Relaxed surfaces of Hf4Ru7As6 (Im-3m)

Miller indices refer to the conventional cell with roughly a = 8.2 Å. A slab's termination, or an adsorbate's site, needn't be the most stable one. Unless it was free, the lattice is the bulk crystal's, which may come from another functional.

A (111) slab (24 As, 16 Hf and 28 Ru atoms), relaxed in RPBE with the first 34 atoms held:
68
Lattice="11.5951 0 0 5.7976 10.0417 0 0 0 23.584" pbc="T T F"
As 1.817 1.049 9.867
As 9.778 1.049 9.867
As 5.798 7.944 9.867
Ru 4.348 0.837 10.167
Ru 7.247 0.837 10.167
Ru 2.899 3.347 10.167
Hf 5.798 3.347 10.167
Ru 8.696 3.347 10.167
Hf 11.595 3.347 10.167
Ru 4.348 5.858 10.167
Ru 7.247 5.858 10.167
Hf 8.696 8.368 10.167
Hf 14.494 8.368 10.167
As 9.778 5.646 10.467
As 13.412 5.646 10.467
As 11.595 8.792 10.467
Ru 0 0 11.35
As 5.798 1.249 12.234
As 3.981 4.396 12.234
As 7.614 4.396 12.234
Hf 2.899 1.674 12.534
Hf 8.696 1.674 12.534
Ru 10.146 4.184 12.534
Ru 13.045 4.184 12.534
Hf 5.798 6.694 12.534
Ru 8.696 6.694 12.534
Hf 11.595 6.694 12.534
Ru 14.494 6.694 12.534
Ru 10.146 9.205 12.534
Ru 13.045 9.205 12.534
As 11.595 2.098 12.834
As 7.614 8.993 12.834
As 15.576 8.993 12.834
Ru 5.798 3.347 13.717
As 11.595 4.507 7.38
As 9.701 7.788 7.38
As 13.489 7.788 7.38
As 3.949 2.28 7.845
As 7.646 2.28 7.845
As 5.798 5.482 7.845
Ru 10.201 2.519 7.908
Ru 12.989 2.519 7.908
Ru 7.282 7.575 7.908
Ru 15.908 7.575 7.908
Ru 8.676 9.989 7.908
Ru 14.514 9.989 7.908
Hf 0 0 7.958
Hf 8.73 5.04 8.028
Hf 14.46 5.04 8.028
Hf 11.595 10.002 8.028
Ru 11.595 6.694 8.961
Hf 8.742 5.047 14.69
Hf 14.448 5.047 14.69
Hf 11.595 9.989 14.69
Hf 0 0 14.762
Ru 2.875 0.088 14.803
Ru 8.72 0.088 14.803
Ru 1.514 2.446 14.803
Ru 10.081 2.446 14.803
Ru 4.436 7.508 14.803
Ru 7.159 7.508 14.803
As 11.595 4.341 15.024
As 9.557 7.871 15.024
As 13.633 7.871 15.024
Ru 11.595 6.694 15.08
As 3.926 2.267 15.313
As 7.669 2.267 15.313
As 5.798 5.508 15.313

A (111) slab (24 As, 16 Hf and 28 Ru atoms), relaxed in RPBE with the first 47 atoms held:
68
Lattice="11.5951 0 0 5.7976 10.0417 0 0 0 23.584" pbc="T T F"
As 11.595 4.507 6.13
As 9.701 7.788 6.13
As 13.489 7.788 6.13
As 3.949 2.28 6.595
As 7.646 2.28 6.595
As 5.798 5.482 6.595
Hf 0 0 6.708
Ru 10.201 2.519 6.658
Ru 12.989 2.519 6.658
Ru 7.282 7.575 6.658
Ru 15.908 7.575 6.658
Ru 8.676 9.989 6.658
Ru 14.514 9.989 6.658
Hf 8.73 5.04 6.778
Hf 14.46 5.04 6.778
Hf 11.595 10.002 6.778
Ru 11.595 6.694 7.711
As 1.817 1.049 8.617
As 9.778 1.049 8.617
As 5.798 7.944 8.617
Ru 4.348 0.837 8.917
Ru 7.247 0.837 8.917
Ru 2.899 3.347 8.917
Hf 5.798 3.347 8.917
Ru 8.696 3.347 8.917
Hf 11.595 3.347 8.917
Ru 4.348 5.858 8.917
Ru 7.247 5.858 8.917
Hf 8.696 8.368 8.917
Hf 14.494 8.368 8.917
As 9.778 5.646 9.217
As 13.412 5.646 9.217
As 11.595 8.792 9.217
Ru 0 0 10.1
As 5.798 1.249 10.984
As 3.981 4.396 10.984
As 7.614 4.396 10.984
Hf 2.899 1.674 11.284
Hf 8.696 1.674 11.284
Ru 10.146 4.184 11.284
Ru 13.045 4.184 11.284
Hf 5.798 6.694 11.284
Ru 8.696 6.694 11.284
Hf 11.595 6.694 11.284
Ru 14.494 6.694 11.284
Ru 10.146 9.205 11.284
Ru 13.045 9.205 11.284
As 11.595 2.144 11.551
As 7.655 8.97 11.551
As 15.536 8.97 11.551
Ru 5.798 3.347 12.41
Hf 0 0 13.427
Hf 8.741 5.046 13.443
Hf 14.45 5.046 13.443
Hf 11.595 9.991 13.443
Ru 2.871 0.085 13.542
Ru 8.724 0.085 13.542
Ru 1.509 2.444 13.542
Ru 10.086 2.444 13.542
Ru 4.436 7.512 13.542
Ru 7.16 7.512 13.542
As 11.595 4.34 13.791
Ru 11.595 6.694 13.826
As 9.556 7.872 13.791
As 13.634 7.872 13.791
As 3.927 2.267 14.054
As 7.668 2.267 14.054
As 5.798 5.507 14.054

A (111) slab (24 As, 16 Hf and 28 Ru atoms), relaxed in RPBE with the first 35 atoms held:
68
Lattice="11.5951 0 0 5.7976 10.0417 0 0 0 23.584" pbc="T T F"
As 3.926 2.267 7.021
As 7.669 2.267 7.021
As 5.798 5.508 7.021
As 11.595 4.341 7.31
Ru 11.595 6.694 7.254
As 9.557 7.871 7.31
As 13.633 7.871 7.31
Ru 2.875 0.088 7.531
Ru 8.72 0.088 7.531
Ru 1.514 2.446 7.531
Ru 10.081 2.446 7.531
Ru 4.436 7.508 7.531
Ru 7.159 7.508 7.531
Hf 0 0 7.572
Hf 8.742 5.047 7.644
Hf 14.448 5.047 7.644
Hf 11.595 9.989 7.644
Ru 5.798 3.347 8.617
As 11.595 2.098 9.5
As 7.614 8.993 9.5
As 15.576 8.993 9.5
Hf 2.899 1.674 9.8
Hf 8.696 1.674 9.8
Ru 10.146 4.184 9.8
Ru 13.045 4.184 9.8
Hf 5.798 6.694 9.8
Ru 8.696 6.694 9.8
Hf 11.595 6.694 9.8
Ru 14.494 6.694 9.8
Ru 10.146 9.205 9.8
Ru 13.045 9.205 9.8
As 5.798 1.249 10.1
As 3.981 4.396 10.1
As 7.614 4.396 10.1
Ru 0 0 10.984
As 9.815 5.666 11.824
As 13.376 5.666 11.824
As 11.595 8.75 11.824
Ru 4.342 0.838 12.193
Ru 7.253 0.838 12.193
Ru 2.897 3.342 12.193
Ru 8.699 3.342 12.193
Ru 4.352 5.862 12.193
Ru 7.243 5.862 12.193
As 1.856 1.071 12.421
As 9.74 1.071 12.421
Hf 5.798 3.347 12.406
Hf 11.595 3.56 12.413
As 5.798 7.899 12.421
Hf 8.881 8.262 12.413
Hf 14.31 8.262 12.413
Ru 11.595 6.694 13.366
Hf 0 0 14.276
Hf 8.814 5.089 14.3
Hf 14.376 5.089 14.3
Hf 11.595 9.906 14.3
As 3.959 2.286 14.504
As 7.636 2.286 14.504
Ru 10.19 2.501 14.459
Ru 13 2.501 14.459
As 5.798 5.471 14.504
Ru 7.261 7.574 14.459
Ru 15.929 7.574 14.459
Ru 8.666 10.008 14.459
Ru 14.524 10.008 14.459
As 11.595 4.504 15.116
As 9.699 7.789 15.116
As 13.492 7.789 15.116

A (111) slab with C added as an adsorbate (24 As, 1 C, 16 Hf and 28 Ru atoms), relaxed in RPBE with the first 35 atoms held:
69
Lattice="11.5951 0 0 5.7976 10.0417 0 0 0 23.584" pbc="T T F"
As 3.926 2.267 7.021
As 7.669 2.267 7.021
As 5.798 5.508 7.021
As 11.595 4.341 7.31
Ru 11.595 6.694 7.254
As 9.557 7.871 7.31
As 13.633 7.871 7.31
Ru 2.875 0.088 7.531
Ru 8.72 0.088 7.531
Ru 1.514 2.446 7.531
Ru 10.081 2.446 7.531
Ru 4.436 7.508 7.531
Ru 7.159 7.508 7.531
Hf 0 0 7.572
Hf 8.742 5.047 7.644
Hf 14.448 5.047 7.644
Hf 11.595 9.989 7.644
Ru 5.798 3.347 8.617
As 11.595 2.098 9.5
As 7.614 8.993 9.5
As 15.576 8.993 9.5
Hf 2.899 1.674 9.8
Hf 8.696 1.674 9.8
Ru 10.146 4.184 9.8
Ru 13.045 4.184 9.8
Hf 5.798 6.694 9.8
Ru 8.696 6.694 9.8
Hf 11.595 6.694 9.8
Ru 14.494 6.694 9.8
Ru 10.146 9.205 9.8
Ru 13.045 9.205 9.8
As 5.798 1.249 10.1
As 3.981 4.396 10.1
As 7.614 4.396 10.1
Ru 0 0 10.984
As 9.808 5.663 11.793
As 13.368 5.66 11.824
As 11.586 8.747 11.824
Ru 4.356 0.842 12.182
Ru 7.256 0.839 12.183
Ru 8.71 3.332 12.182
Ru 2.907 3.351 12.182
Ru 4.354 5.864 12.183
Ru 7.24 5.878 12.182
As 1.882 1.087 12.421
Hf 11.592 3.535 12.418
Hf 14.287 8.249 12.44
Hf 8.858 8.271 12.418
As 9.748 1.049 12.464
As 5.783 7.917 12.464
Hf 5.799 3.348 12.559
Ru 11.552 6.67 13.355
Hf 8.903 5.14 14.26
Hf 14.379 5.126 14.301
Hf 11.629 9.89 14.301
Hf 0.151 0.087 14.358
As 3.962 2.288 14.525
As 7.625 2.25 14.478
Ru 10.181 2.552 14.484
Ru 13.041 2.551 14.478
As 5.761 5.478 14.478
Ru 7.301 7.541 14.484
Ru 15.912 7.591 14.536
Ru 8.73 10.019 14.478
Ru 14.53 9.985 14.536
As 11.61 4.509 15.126
As 9.71 7.8 15.126
As 13.321 7.691 15.151
C 15.959 9.214 15.569

A (111) slab with C added as an adsorbate (24 As, 1 C, 16 Hf and 28 Ru atoms), relaxed in RPBE with the first 47 atoms held:
69
Lattice="11.5951 0 0 5.7976 10.0417 0 0 0 23.584" pbc="T T F"
As 11.595 4.507 6.13
As 9.701 7.788 6.13
As 13.489 7.788 6.13
As 3.949 2.28 6.595
As 7.646 2.28 6.595
As 5.798 5.482 6.595
Hf 0 0 6.708
Ru 10.201 2.519 6.658
Ru 12.989 2.519 6.658
Ru 7.282 7.575 6.658
Ru 15.908 7.575 6.658
Ru 8.676 9.989 6.658
Ru 14.514 9.989 6.658
Hf 8.73 5.04 6.778
Hf 14.46 5.04 6.778
Hf 11.595 10.002 6.778
Ru 11.595 6.694 7.711
As 1.817 1.049 8.617
As 9.778 1.049 8.617
As 5.798 7.944 8.617
Ru 4.348 0.837 8.917
Ru 7.247 0.837 8.917
Ru 2.899 3.347 8.917
Hf 5.798 3.347 8.917
Ru 8.696 3.347 8.917
Hf 11.595 3.347 8.917
Ru 4.348 5.858 8.917
Ru 7.247 5.858 8.917
Hf 8.696 8.368 8.917
Hf 14.494 8.368 8.917
As 9.778 5.646 9.217
As 13.412 5.646 9.217
As 11.595 8.792 9.217
Ru 0 0 10.1
As 5.798 1.249 10.984
As 3.981 4.396 10.984
As 7.614 4.396 10.984
Hf 2.899 1.674 11.284
Hf 8.696 1.674 11.284
Ru 10.146 4.184 11.284
Ru 13.045 4.184 11.284
Hf 5.798 6.694 11.284
Ru 8.696 6.694 11.284
Hf 11.595 6.694 11.284
Ru 14.494 6.694 11.284
Ru 10.146 9.205 11.284
Ru 13.045 9.205 11.284
As 11.595 2.16 11.559
As 7.636 8.978 11.592
As 15.554 8.978 11.592
Ru 5.798 3.33 12.375
Hf 5.798 0.035 13.432
Ru 2.91 0.124 13.548
Ru 8.686 0.124 13.548
Hf 11.595 0.167 13.547
Hf 8.698 5.078 13.451
Hf 14.493 5.078 13.451
Ru 1.528 2.503 13.558
Ru 10.068 2.503 13.558
Ru 4.443 7.537 13.616
Ru 7.152 7.537 13.616
As 11.595 4.383 13.765
Ru 11.595 6.731 13.819
As 9.554 7.878 13.763
As 13.636 7.878 13.763
As 3.935 2.303 14.054
As 7.661 2.303 14.054
As 5.798 5.374 14.106
C 5.798 8.355 14.706

A (111) slab with C added as an adsorbate (24 As, 1 C, 16 Hf and 28 Ru atoms), relaxed in RPBE with the first 35 atoms held:
69
Lattice="11.5951 0 0 5.7976 10.0417 0 0 0 23.584" pbc="T T F"
As 3.926 2.267 7.021
As 7.669 2.267 7.021
As 5.798 5.508 7.021
As 11.595 4.341 7.31
Ru 11.595 6.694 7.254
As 9.557 7.871 7.31
As 13.633 7.871 7.31
Ru 2.875 0.088 7.531
Ru 8.72 0.088 7.531
Ru 1.514 2.446 7.531
Ru 10.081 2.446 7.531
Ru 4.436 7.508 7.531
Ru 7.159 7.508 7.531
Hf 0 0 7.572
Hf 8.742 5.047 7.644
Hf 14.448 5.047 7.644
Hf 11.595 9.989 7.644
Ru 5.798 3.347 8.617
As 11.595 2.098 9.5
As 7.614 8.993 9.5
As 15.576 8.993 9.5
Hf 2.899 1.674 9.8
Hf 8.696 1.674 9.8
Ru 10.146 4.184 9.8
Ru 13.045 4.184 9.8
Hf 5.798 6.694 9.8
Ru 8.696 6.694 9.8
Hf 11.595 6.694 9.8
Ru 14.494 6.694 9.8
Ru 10.146 9.205 9.8
Ru 13.045 9.205 9.8
As 5.798 1.249 10.1
As 3.981 4.396 10.1
As 7.614 4.396 10.1
Ru 0 0 10.984
As 9.813 5.665 11.839
As 13.37 5.651 11.8
As 11.579 8.753 11.8
Ru 7.224 0.841 12.195
Ru 8.677 3.334 12.192
Ru 4.341 5.835 12.195
Ru 7.226 5.847 12.192
Ru 4.301 0.782 12.261
Ru 2.827 3.334 12.261
Hf 5.812 3.356 12.267
Hf 11.553 3.543 12.344
Hf 8.845 8.234 12.344
As 9.72 1.047 12.424
As 1.832 1.058 12.427
As 5.767 7.895 12.424
Hf 14.263 8.235 12.433
Ru 11.634 6.717 13.336
As 4.104 2.369 14.35
Hf 8.711 5.029 14.3
Hf 14.298 5.19 14.297
Hf 11.643 9.787 14.297
Ru 10.2 2.522 14.425
Ru 7.284 7.573 14.425
Hf 17.333 10.007 14.375
As 7.675 2.281 14.519
As 5.813 5.506 14.519
Ru 15.924 7.581 14.476
Ru 14.527 10 14.476
Ru 2.851 0.046 14.599
Ru 1.465 2.446 14.599
As 11.577 4.522 15.078
As 9.705 7.765 15.078
As 13.498 7.793 15.187
C 1.656 0.956 15.727

A (211) slab (18 As, 12 Hf and 21 Ru atoms), relaxed in RPBE:
51
Lattice="7.1005 0 0 0 11.5951 0 0 0 25.0417" pbc="T T F"
As 3.712 5.881 7.817
As 6.196 1.897 7.868
Hf 3.539 3.067 7.888
As 6.193 9.625 7.925
Ru 5.898 4.35 8.502
Ru 5.902 7.191 8.543
Ru 1.13 2.863 9.051
Ru 1.024 8.69 9.198
Hf 0.701 11.55 9.238
Hf 1.122 5.795 9.326
Ru 4.908 0.044 9.368
As 3.154 9.815 9.914
Ru 3.506 4.368 10.045
Ru 3.507 7.252 10.02
As 3.152 1.671 10.187
As 5.57 5.781 10.511
Hf 5.784 2.657 10.631
Hf 5.771 8.941 10.622
As 6.182 11.592 11.42
As 1.448 3.933 11.532
As 1.443 7.67 11.531
Ru 1.155 1.466 11.619
Ru 1.197 10.139 11.621
Ru 3.55 2.918 12.521
Ru 0 5.793 12.521
Hf 3.55 5.899 12.521
Ru 3.55 8.695 12.521
Hf 3.55 11.482 12.521
Ru 5.945 1.466 13.423
Ru 5.903 10.139 13.421
As 5.653 3.933 13.51
As 5.657 7.67 13.511
As 0.919 11.592 13.622
Hf 1.316 2.657 14.411
Hf 1.33 8.941 14.42
As 1.531 5.781 14.53
As 3.949 1.671 14.855
Ru 3.594 4.368 14.997
Ru 3.594 7.252 15.022
As 3.946 9.815 15.127
Ru 2.193 0.044 15.673
Hf 5.979 5.795 15.716
Ru 6.077 8.69 15.843
Hf 6.4 11.55 15.803
Ru 5.97 2.863 15.991
Ru 1.203 4.35 16.54
Ru 1.199 7.191 16.499
As 0.908 9.625 17.117
As 0.905 1.897 17.174
Hf 3.562 3.067 17.154
As 3.388 5.881 17.224

A (211) slab with C added as an adsorbate (18 As, 1 C, 12 Hf and 21 Ru atoms), relaxed in RPBE with the first 33 atoms held:
52
Lattice="7.1005 0 0 0 11.5951 0 0 0 25.0417" pbc="T T F"
As 6.196 1.897 6.618
Hf 3.539 3.067 6.638
As 3.712 5.881 6.567
As 6.193 9.625 6.675
Ru 5.898 4.35 7.252
Ru 5.902 7.191 7.293
Ru 1.13 2.863 7.801
Ru 1.024 8.69 7.948
Hf 0.701 11.55 7.988
Ru 4.908 0.044 8.118
Hf 1.122 5.795 8.076
As 3.154 9.815 8.664
Ru 3.506 4.368 8.795
Ru 3.507 7.252 8.77
As 3.152 1.671 8.937
As 5.57 5.781 9.261
Hf 5.784 2.657 9.381
Hf 5.771 8.941 9.372
As 6.182 11.592 10.17
As 1.448 3.933 10.282
As 1.443 7.67 10.281
Ru 1.155 1.466 10.369
Ru 1.197 10.139 10.371
Ru 3.55 2.918 11.271
Ru 0 5.793 11.271
Hf 3.55 5.899 11.271
Ru 3.55 8.695 11.271
Hf 3.55 11.482 11.271
Ru 5.945 1.466 12.173
Ru 5.903 10.139 12.171
As 5.653 3.933 12.26
As 5.657 7.67 12.261
As 0.919 11.592 12.372
Hf 1.311 2.666 13.149
Hf 1.343 8.956 13.213
As 1.529 5.783 13.294
As 3.948 1.697 13.568
Ru 3.59 4.369 13.741
Ru 3.587 7.26 13.756
As 3.947 9.857 13.878
Ru 2.233 0.09 14.384
Hf 5.917 5.697 14.561
Ru 6.012 8.655 14.634
Hf 6.371 11.582 14.559
Ru 5.961 2.857 14.737
Ru 1.208 4.31 15.299
Ru 1.22 7.149 15.382
As 0.911 1.878 15.918
Hf 3.564 3.02 15.895
As 0.969 9.831 15.904
As 3.342 5.832 16
C 6.625 7.518 15.991

A (211) slab with C added as an adsorbate (18 As, 1 C, 12 Hf and 21 Ru atoms), relaxed in RPBE with the first 33 atoms held:
52
Lattice="7.1005 0 0 0 11.5951 0 0 0 25.0417" pbc="T T F"
As 6.196 1.897 6.618
Hf 3.539 3.067 6.638
As 3.712 5.881 6.567
As 6.193 9.625 6.675
Ru 5.898 4.35 7.252
Ru 5.902 7.191 7.293
Ru 1.13 2.863 7.801
Ru 1.024 8.69 7.948
Hf 0.701 11.55 7.988
Ru 4.908 0.044 8.118
Hf 1.122 5.795 8.076
As 3.154 9.815 8.664
Ru 3.506 4.368 8.795
Ru 3.507 7.252 8.77
As 3.152 1.671 8.937
As 5.57 5.781 9.261
Hf 5.784 2.657 9.381
Hf 5.771 8.941 9.372
As 6.182 11.592 10.17
As 1.448 3.933 10.282
As 1.443 7.67 10.281
Ru 1.155 1.466 10.369
Ru 1.197 10.139 10.371
Ru 3.55 2.918 11.271
Ru 0 5.793 11.271
Hf 3.55 5.899 11.271
Ru 3.55 8.695 11.271
Hf 3.55 11.482 11.271
Ru 5.945 1.466 12.173
Ru 5.903 10.139 12.171
As 5.653 3.933 12.26
As 5.657 7.67 12.261
As 0.919 11.592 12.372
Hf 1.28 2.665 13.187
Hf 1.331 8.924 13.161
As 1.577 5.765 13.297
As 3.943 1.634 13.593
Ru 3.631 4.313 13.786
Ru 3.609 7.237 13.77
As 3.936 9.796 13.877
Ru 2.189 0.028 14.429
Hf 6.035 5.834 14.444
Hf 6.364 11.508 14.54
Ru 6.08 8.699 14.589
Ru 5.931 2.859 14.73
Ru 1.258 4.3 15.328
Ru 1.179 7.218 15.26
C 4.852 4.417 15.684
As 0.774 1.825 15.95
As 0.911 9.646 15.867
Hf 3.37 2.827 15.954
As 3.358 5.794 15.969
